Relaxed crystal structures

Tl4BeO2F2 (C2), relaxed in r2SCAN:
{"group": "C2", "cell": {"a": 10.483, "b": 4.635, "c": 8.708, "beta": 122.29}, "sites": [["Be", "2a", 0, 0, 0], ["Tl", "4c", 0.1989, -0.118, 0.8063], ["Tl", "4c", 0.4218, 0.8945, 0.6522], ["O", "4c", 0.0956, 0.1847, 0.9355], ["F", "4c", 0.1147, 0.795, 0.1652]]}

Tl2Pb2BeO4 (C2), relaxed in r2SCAN:
{"group": "C2", "cell": {"a": 10.45, "b": 4.107, "c": 9.212, "beta": 121.03}, "sites": [["Be", "2a", 0, 0, 0], ["Pb", "4c", 0.2203, -0.0559, 0.8229], ["Tl", "4c", 0.4239, 0.9845, 0.6552], ["O", "4c", 0.1034, 0.2319, 0.9371], ["O", "4c", 0.1279, 0.8191, 0.1703]]}

Be2In2Te5 (C2), relaxed in r2SCAN:
{"group": "C2", "cell": {"a": 13.234, "b": 6.049, "c": 9.676, "beta": 134.95}, "sites": [["Te", "2a", 0, 0, 0], ["Te", "4c", 0.1895, -0.0675, 0.8146], ["Te", "4c", 0.4303, 0.9453, 0.6215], ["Be", "4c", 0.1104, 0.2098, 0.9078], ["In", "4c", 0.2057, 0.6857, 0.3006]]}

MgBeIn2Te5 (P1), relaxed in r2SCAN:
{"group": "P1", "cell": {"a": 7.567, "b": 7.586, "c": 9.806, "alpha": 130.3, "beta": 130.15, "gamma": 48.25}, "sites": [["Te", "1a", 0, 0, 0], ["Te", "1a", 0.1768, 0.1466, 0.7875], ["Te", "1a", 0.8618, 0.7126, 0.1914], ["Te", "1a", 0.4451, 0.3828, 0.6222], ["Te", "1a", 0.5797, 0.5794, 0.413], ["Be", "1a", 0.857, 0.3258, 0.8995], ["Mg", "1a", 0.6424, 0.112, 0.0965], ["In", "1a", 0.4973, 0.9035, 0.3095], ["In", "1a", 0.0735, 0.4978, 0.7008]]}

Be2Al2Te5 (Imm2), relaxed in r2SCAN:
{"group": "Imm2", "cell": {"a": 4.114, "b": 20.753, "c": 5.887}, "sites": [["Te", "2b", 0.5, 0, 0.207], ["Te", "4d", 0, 0.1016, 0.7487], ["Te", "4d", 0.5, 0.2037, 0.202], ["Al", "4d", 0.5, 0.0976, 0.4698], ["Be", "4d", 0, 0.2022, -0.042]]}

MgBeAl2Te5 (Cm), relaxed in r2SCAN:
{"group": "Cm", "cell": {"a": 21.955, "b": 4.201, "c": 6.202, "beta": 105.74}, "sites": [["Te", "2a", 0, 0.5, 0.793], ["Al", "2a", 0.0972, 0.5, 0.6421], ["Te", "2a", 0.1053, 0, 0.3885], ["Be", "2a", 0.1985, 0, 0.2463], ["Te", "2a", 0.1952, 0.5, 0.0169], ["Al", "2a", 0.9089, 0.5, 0.4335], ["Te", "2a", 0.9121, 0, 0.1776], ["Mg", "2a", 0.8007, 0, 0.8426], ["Te", "2a", 0.7986, 0.5, 0.5473]]}

MgBeGa2Te5 (P1), relaxed in r2SCAN:
{"group": "P1", "cell": {"a": 7.406, "b": 7.448, "c": 9.394, "alpha": 130.36, "beta": 130.17, "gamma": 48.01}, "sites": [["Te", "1a", 0, 0, 0], ["Te", "1a", 0.144, 0.1894, 0.7808], ["Te", "1a", 0.8249, 0.742, 0.2003], ["Te", "1a", 0.4057, 0.3926, 0.6082], ["Te", "1a", 0.5697, 0.617, 0.4259], ["Be", "1a", 0.8271, 0.3481, 0.8971], ["Mg", "1a", 0.6217, 0.1373, 0.0992], ["Ga", "1a", 0.4706, 0.9243, 0.3109], ["Ga", "1a", 0.0493, 0.5258, 0.6996]]}

HgBeAl2Te5 (P1), relaxed in r2SCAN:
{"group": "P1", "cell": {"a": 7.423, "b": 7.468, "c": 9.422, "alpha": 130.42, "beta": 130.14, "gamma": 47.99}, "sites": [["Te", "1a", 0, 0, 0], ["Te", "1a", 0.1306, 0.1892, 0.7697], ["Te", "1a", 0.8282, 0.7364, 0.2042], ["Te", "1a", 0.4027, 0.3894, 0.6078], ["Te", "1a", 0.5647, 0.6244, 0.4285], ["Be", "1a", 0.8239, 0.3486, 0.8956], ["Hg", "1a", 0.6032, 0.1374, 0.0973], ["Al", "1a", 0.4646, 0.9243, 0.3079], ["Al", "1a", 0.0431, 0.5318, 0.7001]]}

MgBeIn2Te5 (P1), relaxed in r2SCAN:
{"group": "P1", "cell": {"a": 7.483, "b": 7.508, "c": 9.939, "alpha": 130.2, "beta": 129.96, "gamma": 48.86}, "sites": [["Te", "1a", 0, 0, 0], ["Te", "1a", 0.169, 0.1414, 0.7808], ["Te", "1a", 0.853, 0.7145, 0.192], ["Te", "1a", 0.4435, 0.3782, 0.6212], ["Te", "1a", 0.5778, 0.5746, 0.41], ["Be", "1a", 0.8426, 0.3334, 0.8978], ["In", "1a", 0.6383, 0.1085, 0.0941], ["Mg", "1a", 0.4873, 0.9085, 0.3111], ["In", "1a", 0.071, 0.499, 0.6977]]}

MgBeIn2Te5 (P3m1), relaxed in r2SCAN:
{"group": "P3m1", "cell": {"a": 4.333, "c": 17.871}, "sites": [["Te", "1a", 0, 0, 0], ["In", "1b", "1/3", "2/3", 0.077], ["Te", "1b", "1/3", "2/3", 0.2277], ["Mg", "1c", "2/3", "1/3", 0.3129], ["Te", "1a", 0, 0, 0.3973], ["Be", "1a", 0, 0, 0.5267], ["Te", "1c", "2/3", "1/3", 0.5705], ["In", "1c", "2/3", "1/3", 0.7258], ["Te", "1b", "1/3", "2/3", 0.8009]]}
